Relaxed surfaces of Ba4Mn4CrS7O32 (P3)

Miller indices refer to the conventional cell with roughly a = 10.3 Å, c = 7.7 Å. A slab's termination, or an adsorbate's site, needn't be the most stable one. Unless it was free, the lattice is the bulk crystal's, which may come from another functional.

A (10-11) slab (8 Ba, 2 Cr, 8 Mn, 64 O and 14 S atoms), relaxed in r2SCAN+U with the first 41 atoms held:
96
Lattice="10.3527 0 0 5.1764 11.7434 0 0 0 27.8444" pbc="T T F"
O 3.634 6.041 11.764
O 8.799 6.001 11.83
O 13.161 10.437 11.773
O 7.981 10.5 11.755
S 2.611 5.01 12.044
S 7.778 4.961 12.085
O 11.623 5.627 12.146
O 6.434 5.562 12.205
Ba 2.577 1.506 12.512
Mn 10.353 7.342 12.532
Ba 7.735 1.452 12.558
Mn 5.205 7.313 12.564
O 6.477 9.026 12.967
O 11.661 8.993 13.017
S 7.773 9.732 13.001
S 12.961 9.695 13.033
O 8.878 8.772 13.203
O 8.106 4.207 13.315
O 2.953 4.285 13.286
O 14.061 8.732 13.251
O 10.353 0.493 13.69
O 5.161 0.607 13.827
O 7.763 10.679 14.142
O 12.954 10.664 14.154
O 11.487 2.691 14.629
O 6.142 2.622 14.692
O 5.46 7.04 14.679
O 10.519 7.043 14.666
Cr 10.353 1.546 14.936
S 5.139 1.569 14.955
O 3.789 2.167 15.041
O 8.857 2.213 15.033
Mn 7.713 3.92 15.434
Mn 2.611 3.958 15.402
Ba 5.218 9.788 15.44
Ba 10.353 9.797 15.434
O 9.015 5.596 15.904
S 5.176 6.296 15.923
S 10.324 6.284 15.919
O 11.42 5.312 16.109
O 6.223 5.282 16.166
O 5.182 7.073 8.091
O 10.261 7.224 8.288
O 6.515 9.383 8.721
O 5.34 2.335 8.88
O 10.44 2.308 8.899
O 11.449 9.29 8.856
Cr 5.288 8.356 9.092
O 14.249 9.219 9.115
S 10.42 8.312 9.263
O 9.149 9.016 9.504
Mn 7.829 10.634 9.655
Mn 12.878 10.606 9.681
Ba 5.222 4.908 9.754
Ba 10.374 4.856 9.778
O 3.936 0.615 9.877
O 9.097 0.602 10.011
S 5.183 1.407 10.005
O 1.177 0.511 10.149
O 6.351 0.494 10.131
S 10.344 1.402 10.054
O 10.856 7.638 10.537
O 5.552 7.64 10.57
O 2.595 4.074 10.885
O 7.768 4.051 10.907
O 5.107 2.207 11.27
O 10.315 2.247 11.299
O 3.836 5.689 15.834
O 5.454 0.83 16.195
O 0.34 0.682 16.292
O 12.902 9.039 16.697
O 7.657 9.151 16.755
O 5.184 7.216 17.092
O 10.331 7.208 17.087
O 8.055 3.524 17.443
O 2.964 3.631 17.417
O 14.224 10.702 17.838
S 12.992 9.873 17.944
O 9.046 10.749 17.888
S 7.841 9.889 18.049
O 11.794 10.739 18.014
Ba 12.942 6.419 18.207
Mn 10.437 0.646 18.345
Mn 5.216 0.695 18.297
Ba 7.786 6.356 18.258
O 6.65 10.721 18.316
O 1.372 2.269 18.654
S 2.67 2.965 18.734
O 6.561 2.19 18.823
S 7.857 2.893 18.79
O 8.94 1.926 19.048
O 3.733 1.989 19.033
O 8.033 8.892 19.114
O 13.063 8.958 19.094
O 7.87 4.015 19.743
O 2.623 4.064 19.709

A (10-11) slab (8 Ba, 2 Cr, 8 Mn, 64 O and 14 S atoms), relaxed in r2SCAN+U with the first 43 atoms held:
96
Lattice="10.3527 0 0 5.1764 11.7434 0 0 0 27.7204" pbc="T T F"
O 10.519 2.145 11.644
O 5.46 2.141 11.656
O 11.318 9.467 11.67
Cr 5.176 8.391 11.913
S 10.316 8.414 11.932
O 8.966 9.012 12.018
O 14.033 9.058 12.011
Ba 5.218 4.89 12.417
Ba 10.353 4.898 12.411
Mn 7.787 10.803 12.379
Mn 12.89 10.766 12.411
O 3.847 0.758 12.826
O 9.015 0.698 12.881
S 5.176 1.398 12.901
S 10.324 1.385 12.896
O 1.067 0.414 13.086
O 6.223 0.383 13.143
O 10.636 7.681 13.176
O 5.538 7.558 13.279
O 2.595 4.041 13.69
O 7.773 4.021 13.708
O 10.342 2.341 14.029
O 5.176 2.353 14.03
O 3.634 6.041 14.531
O 13.161 10.437 14.54
O 7.981 10.5 14.523
O 8.799 6.001 14.597
S 2.611 5.01 14.812
S 7.778 4.961 14.853
O 11.623 5.627 14.914
O 6.434 5.562 14.973
Ba 2.577 1.506 15.28
Ba 7.735 1.452 15.326
Mn 5.205 7.313 15.332
Mn 10.353 7.342 15.3
O 6.477 9.026 15.734
O 11.661 8.993 15.785
S 7.773 9.732 15.769
S 12.961 9.695 15.801
O 14.061 8.732 16.019
O 8.878 8.772 15.971
O 8.106 4.207 16.083
O 2.953 4.285 16.053
O 7.769 10.68 8.136
O 12.959 10.624 8.154
O 3.731 1.034 8.695
O 8.932 0.962 8.732
O 2.707 5.701 8.76
O 7.895 5.749 8.755
S 2.714 0.041 9.099
S 7.848 0.021 9.081
O 6.565 0.746 9.121
O 1.418 0.719 9.291
Mn 10.369 2.247 9.553
Mn 5.202 2.265 9.552
Ba 7.781 8.316 9.596
Ba 12.924 8.265 9.638
O 6.555 3.989 9.78
O 11.733 3.968 9.844
S 2.605 4.799 9.917
S 7.783 4.811 9.882
O 3.806 3.931 10.047
O 8.981 3.937 9.984
O 8.319 11.144 10.39
O 13.309 11.167 10.428
O 5.171 7.394 10.607
O 10.33 7.482 10.769
O 7.707 5.617 11.148
O 2.526 5.646 11.155
O 6.314 9.533 11.612
O 5.098 0.733 16.549
O 10.2 0.664 16.56
O 7.756 10.651 16.94
O 12.947 10.63 16.959
O 5.524 6.989 17.339
O 10.6 6.981 17.31
O 6.417 2.425 17.64
O 1.365 2.526 17.718
S 5.214 1.562 17.799
Cr 10.388 1.567 17.934
O 4.008 2.403 17.928
Mn 2.636 4.158 18.147
Ba 5.223 9.807 18.097
Ba 10.378 9.82 18.092
O 9.064 2.5 18.185
Mn 7.755 4.146 18.189
O 3.91 5.712 18.635
O 9.076 5.684 18.689
S 5.231 6.367 18.675
S 10.388 6.36 18.659
O 5.357 0.64 18.936
O 11.454 5.375 18.916
O 6.263 5.359 18.979
O 0.243 0.49 19.137
O 5.233 7.484 19.628
O 10.419 7.485 19.607

A (01-11) slab (8 Ba, 2 Cr, 8 Mn, 64 O and 14 S atoms), relaxed in r2SCAN+U with the first 40 atoms held:
96
Lattice="10.3527 0 0 -5.1764 11.7434 0 0 0 27.4005" pbc="T T F"
O -2.595 11.2 11.598
O 2.58 11.22 11.581
S -2.608 7.446 11.733
S 2.579 7.408 11.765
O 2.223 1.746 12.23
O 7.423 1.788 12.158
Mn 7.816 3.925 12.227
Ba 0 9.797 12.231
Ba 5.135 9.804 12.224
Mn 2.565 3.888 12.259
O 2.371 6.052 12.315
O 7.544 6.08 12.256
S 2.565 0.402 12.739
S 7.751 0.451 12.698
O -2.601 8.39 12.875
O 2.59 8.376 12.887
O 9.095 0.469 13.311
O 3.906 0.4 13.364
O 6.73 0.026 13.681
O -1.046 4.422 13.69
O 4.109 4.36 13.711
O -3.634 11.698 13.71
O 1.33 4.047 14.007
O 6.514 4.111 13.957
O 5.176 7.673 14.348
O 0.015 7.789 14.484
S 5.205 4.012 14.638
S 0 4.014 14.651
O 4.814 10.212 14.998
Mn -0.028 0.533 15.096
Mn 5.176 0.497 15.12
Ba -2.559 6.397 15.106
O -0.283 10.09 15.102
O -0.283 2.664 15.178
O 5.01 2.651 15.179
Ba 2.6 6.342 15.152
S 0.037 8.741 15.619
Cr 5.176 8.726 15.593
O 0 4.97 15.78
O 5.187 4.97 15.768
O 0.584 11.095 7.582
O -4.556 11.215 7.599
O 3.513 10.777 8.317
O -1.681 10.693 8.388
O -0.035 8.931 8.522
O 5.166 9.031 8.482
S 4.934 10.512 8.54
S -0.255 10.416 8.56
O 4.908 2.592 8.826
O 5.142 5.343 8.937
O 0.042 5.168 9.042
O -0.312 2.753 9.057
Ba 2.126 1.025 9.246
Ba 7.263 1.014 9.207
Mn 0.015 7.148 9.441
Mn 5.176 7.256 9.389
Cr 5.242 3.89 9.761
S 0.085 3.914 9.868
O 0.17 10.918 9.924
O 5.31 10.989 9.924
O 1.493 3.703 10.323
O 6.773 3.682 10.339
O 1.481 7.763 10.833
O 6.651 7.817 10.802
O 4.209 3.896 11.009
O -0.781 4.091 11.038
O 3.871 7.509 11.042
O -1.311 7.561 11.022
O 3.341 0.446 16.231
O 1.387 8.712 16.233
O 8.508 0.41 16.258
O -3.681 8.692 16.292
O -0.954 8.317 16.639
O 4.035 8.256 16.689
O 1.061 0.738 16.974
O 6.235 0.733 17.014
S 7.656 0.528 17.442
S 2.485 0.558 17.41
O 7.503 5.288 17.427
O 2.308 5.229 17.462
Mn -2.473 9.034 17.912
Mn 2.578 8.984 17.952
Ba 0.339 3.416 18.143
Ba 5.527 3.473 18.125
O 2.844 1.718 18.246
O -2.599 11.037 18.218
O 2.554 10.998 18.238
O 8.042 1.677 18.283
S 2.678 5.739 18.838
S -2.454 5.778 18.801
O 2.362 7.208 18.891
O -2.689 7.262 18.854
O -1.032 5.498 19.005
O 4.114 5.53 19.036
O 1.857 5 19.791
O 7.041 5.081 19.755

A (02-21) slab (12 Ba, 3 Cr, 12 Mn, 96 O and 21 S atoms), relaxed in r2SCAN+U with the first 52 atoms held:
144
Lattice="10.3527 0 0 -5.1764 17.6204 0 0 0 27.3778" pbc="T T F"
Mn 5.148 9.813 11.725
Mn 2.565 0.957 11.802
Mn 7.816 0.982 11.759
Mn 0 9.786 11.759
O 4.814 7.83 12.311
O -0.283 7.749 12.449
O 2.247 16.562 12.397
O 5.176 5.219 12.531
O -2.953 16.546 12.479
O 0.015 5.373 12.621
O -2.595 14.176 12.634
O 2.58 14.189 12.611
O 4.109 1.881 13.018
O 9.306 1.932 12.979
O 6.644 10.728 13.009
O 1.475 10.687 13.057
O 6.514 1.727 13.333
O -1.308 10.54 13.306
O 3.876 10.496 13.347
S 2.574 15.476 13.346
O 1.33 1.683 13.401
S 0.037 6.645 13.381
Cr 5.176 6.623 13.361
S -2.611 15.443 13.401
Ba 2.6 4.226 13.728
Ba 7.794 4.263 13.667
Ba 0 13.058 13.693
Ba 5.135 13.063 13.684
O 3.919 15.695 13.919
S 0 1.863 14.019
S 5.205 1.856 14.008
O 1.387 6.83 13.956
O 6.672 6.831 14.002
S 2.579 10.649 14.038
S -2.608 10.674 13.995
O -1.27 15.647 13.992
O 1.553 15.398 14.414
O 4.042 6.512 14.542
O -0.966 6.563 14.463
O -3.634 15.34 14.465
O 0 3.136 14.772
O 5.187 3.133 14.76
O -2.601 11.941 14.763
O 2.59 11.932 14.779
O 7.544 9.556 14.938
O 5.01 0.749 14.966
O 10.069 0.76 14.961
O 2.371 9.549 15.003
Mn 7.816 7.512 15.619
Mn 0 16.315 15.618
Mn 5.148 16.342 15.584
Mn 2.565 7.487 15.661
O 4.966 1.135 8.301
O 2.178 9.971 8.483
O 7.244 9.971 8.535
O 9.972 1.032 8.632
O 7.941 7.632 8.795
O 8.643 4.556 8.935
O 2.448 7.565 8.88
O 0.112 16.187 8.872
O 5.233 16.293 8.911
O -0.882 13.159 9.031
O 4.374 13.162 9.116
Mn -0.508 2.892 9.27
O 3.437 4.083 9.269
S 2.458 8.957 9.449
Cr 5.285 0.11 9.454
O 1.025 4.194 9.508
S 7.607 8.876 9.472
Mn -2.149 11.553 9.454
O 6.315 4.223 9.6
S -5.118 17.588 9.589
O 1.457 12.869 9.701
O -3.623 12.953 9.699
Ba 4.77 6.479 9.873
Ba -0.014 6.678 9.896
Ba 2.689 15.29 9.893
Ba -2.379 15.438 9.946
O 1.427 0.292 10.055
O 6.802 0.389 10.11
S 7.669 4.36 10.074
O 3.776 9.117 10.132
S 2.362 4.152 10.227
O -1.545 9.412 10.219
S 0.104 13.036 10.164
S 5.303 13.038 10.215
O 6.512 8.651 10.439
O 1.383 8.907 10.524
O 4.082 0.136 10.622
O 8.183 3.082 10.735
O 4.31 17.564 10.744
O -0.409 11.827 10.93
O 2.446 5.403 11.031
O 7.827 5.467 11.033
O 5.067 11.835 11.056
O -0.037 14.209 11.053
O 5.238 14.227 11.099
O 2.304 3.015 11.172
O 7.592 5.481 16.249
O 2.465 3.078 16.313
O -0.046 11.742 16.289
O 5.191 11.798 16.325
O 4.888 14.425 16.298
O 7.788 3.105 16.359
O -0.339 14.142 16.393
O 2.004 5.45 16.648
O 4.15 8.381 16.783
O -1.001 8.504 16.811
O -1.767 16.404 16.865
O 3.537 17.115 16.853
S 7.787 4.355 17.18
O 6.554 8.196 17.153
S 0.149 12.918 17.155
O 1.12 17.119 17.173
O -3.982 17.287 17.183
S 2.536 4.165 17.297
O 1.359 8.223 17.297
Cr 5.248 13.145 17.264
Ba -0.307 1.863 17.464
Ba 5.368 2.078 17.499
Ba -2.643 10.701 17.459
Ba 2.859 10.73 17.517
O 1.514 13.069 17.594
O 3.861 4.344 17.833
O -1.186 4.454 17.783
S 5.222 8.322 17.846
S -2.662 17.12 17.842
S 0.019 8.51 17.885
O -3.539 13.247 17.87
S 2.458 17.144 17.892
Mn -1.982 14.5 18.006
Mn 0.405 5.664 18.143
O 3.046 0.794 18.236
O 6.795 4.278 18.225
O -0.8 12.83 18.324
O 1.519 3.919 18.391
O 4.2 12.935 18.446
O 7.701 0.903 18.49
O 5.243 9.691 18.459
O 0.024 9.794 18.568
O 4.988 7.27 18.784
O -0.279 7.396 18.839
O 2.562 16.093 18.851
O -2.777 16.178 18.982

A (10-10) slab (8 Ba, 2 Cr, 8 Mn, 64 O and 14 S atoms), relaxed in r2SCAN+U with the first 60 atoms held:
96
Lattice="7.5844 0 0 0 10.3527 0 0 0 35.0239" pbc="T T F"
O 0.244 0 12.271
Cr 1.875 0 12.271
O 0.423 5.192 12.272
S 1.904 5.213 12.265
O 5.23 7.548 12.346
O 5.203 2.368 12.405
O 2.381 4.893 13.629
S 5.685 7.756 13.737
S 5.685 2.568 13.787
O 7.167 2.575 13.77
O 7.167 7.766 13.751
O 2.38 9.991 13.789
O 5.22 3.869 14.312
O 5.203 9.052 14.254
O 5.22 6.651 14.6
O 5.23 1.468 14.662
Ba 0 5.176 15.259
Mn 3.783 5.176 15.259
Mn 3.789 10.324 15.302
Ba 7.583 10.312 15.27
O 2.357 1.542 15.756
O 2.381 6.73 15.829
O 2.381 3.906 16.32
O 2.384 9.095 16.407
O 0.423 2.581 16.74
S 1.904 2.565 16.724
O 0.423 7.756 16.766
S 1.904 7.751 16.788
O 5.22 5.01 16.866
O 5.227 10.069 16.876
O 2.384 2.223 18.079
S 5.697 0 18.248
O 7.176 0 18.248
O 2.357 7.423 18.158
S 5.685 5.205 18.254
O 7.167 5.187 18.256
O 5.227 1.33 18.688
O 5.23 6.514 18.77
O 5.203 4.109 19.119
O 5.227 9.306 19.179
Mn 3.789 2.565 19.696
Ba 7.583 2.6 19.701
Mn 3.789 7.816 19.745
Ba 7.583 7.794 19.773
O 2.38 4.042 20.164
O 2.384 9.387 20.257
O 2.357 1.387 20.83
O 2.38 6.672 20.791
O 0.423 0.015 21.237
S 1.904 0.037 21.231
O 0.244 5.176 21.236
Cr 1.875 5.176 21.236
O 5.23 2.371 21.312
O 5.203 7.544 21.371
O 2.381 10.07 22.595
S 5.685 2.579 22.703
O 7.167 2.59 22.717
O 7.167 7.752 22.736
O 2.38 4.814 22.755
S 5.685 7.745 22.752
O 4.999 10.094 8.122
O 4.987 4.807 8.154
S 5.533 0.135 9.387
S 5.545 5.275 9.382
O 7.03 5.363 9.422
O 7.021 0.19 9.46
O 5.053 6.666 9.729
O 5.064 1.516 9.794
O 5.177 4.359 10.535
O 5.126 9.518 10.481
Ba 7.419 7.883 10.694
Ba 7.433 2.72 10.763
Mn 3.839 7.881 10.834
Mn 3.845 2.766 10.884
O 2.289 9.153 11.2
O 2.334 4.159 11.304
O 2.383 1.458 11.687
O 2.379 6.532 11.803
O 5.185 3.845 23.279
O 5.206 9.018 23.333
O 5.268 1.428 23.556
O 5.272 6.601 23.617
Mn 3.738 0.108 24.115
Ba 0.16 0.075 24.238
Mn 3.745 5.256 24.19
Ba 0.164 5.229 24.299
O 2.452 1.734 24.49
O 2.434 6.875 24.508
O 2.505 9.222 25.206
O 2.572 4.026 25.358
O 0.566 2.736 25.549
S 2.051 2.635 25.645
S 2.041 7.84 25.615
O 0.554 7.893 25.566
O 2.544 2.127 26.886
O 2.603 7.439 26.866
